Relaxed surfaces of MgZrBi (P4/nmm)

Miller indices refer to the conventional cell with roughly a = 4.4 Å, c = 7.6 Å. A slab's termination, or an adsorbate's site, needn't be the most stable one. Unless it was free, the lattice is the bulk crystal's, which may come from another functional.

A (001) slab (2 Bi, 2 Mg and 2 Zr atoms), relaxed in RPBE:
6
Lattice="4.4728 0 0 0 4.4728 0 0 0 19.6654" pbc="T T F"
Bi 3.355 3.355 7.441
Mg 1.118 1.118 7.624
Zr 3.355 1.118 9.833
Zr 1.118 3.355 9.833
Mg 3.355 3.355 12.041
Bi 1.118 1.118 12.225

A (001) slab with CO added as an adsorbate (4 Bi, 1 C, 4 Mg, 1 O and 4 Zr atoms), relaxed in RPBE with the first 8 atoms held:
14
Lattice="4.4728 4.4728 0 -4.4728 4.4728 0 0 0 19.6654" pbc="T T F"
Bi -1.118 3.355 6.191
Bi 3.355 3.355 6.191
Mg 1.118 1.118 6.374
Mg 1.118 5.591 6.374
Zr -1.118 1.118 8.583
Zr -3.355 3.355 8.583
Zr 1.118 3.355 8.583
Zr -1.118 5.591 8.583
Mg -1.118 3.354 10.785
Mg 3.355 3.357 10.833
Bi 1.119 1.119 10.944
Bi 1.118 5.591 10.944
C -1.088 7.837 13.129
O -1.075 7.837 14.273

A (001) slab with CO added as an adsorbate (4 Bi, 1 C, 4 Mg, 1 O and 4 Zr atoms), relaxed in RPBE with the first 8 atoms held:
14
Lattice="4.4728 4.4728 0 -4.4728 4.4728 0 0 0 19.6654" pbc="T T F"
Bi -1.118 3.355 6.191
Bi 3.355 3.355 6.191
Mg 1.118 1.118 6.374
Mg 1.118 5.591 6.374
Zr -1.118 1.118 8.583
Zr -3.355 3.355 8.583
Zr 1.118 3.355 8.583
Zr -1.118 5.591 8.583
Mg -1.118 3.355 10.796
Mg 3.355 3.354 10.793
Bi 1.118 1.118 10.972
Bi 1.118 5.591 10.972
O -1.078 3.056 14.906
C -0.993 2.499 15.898
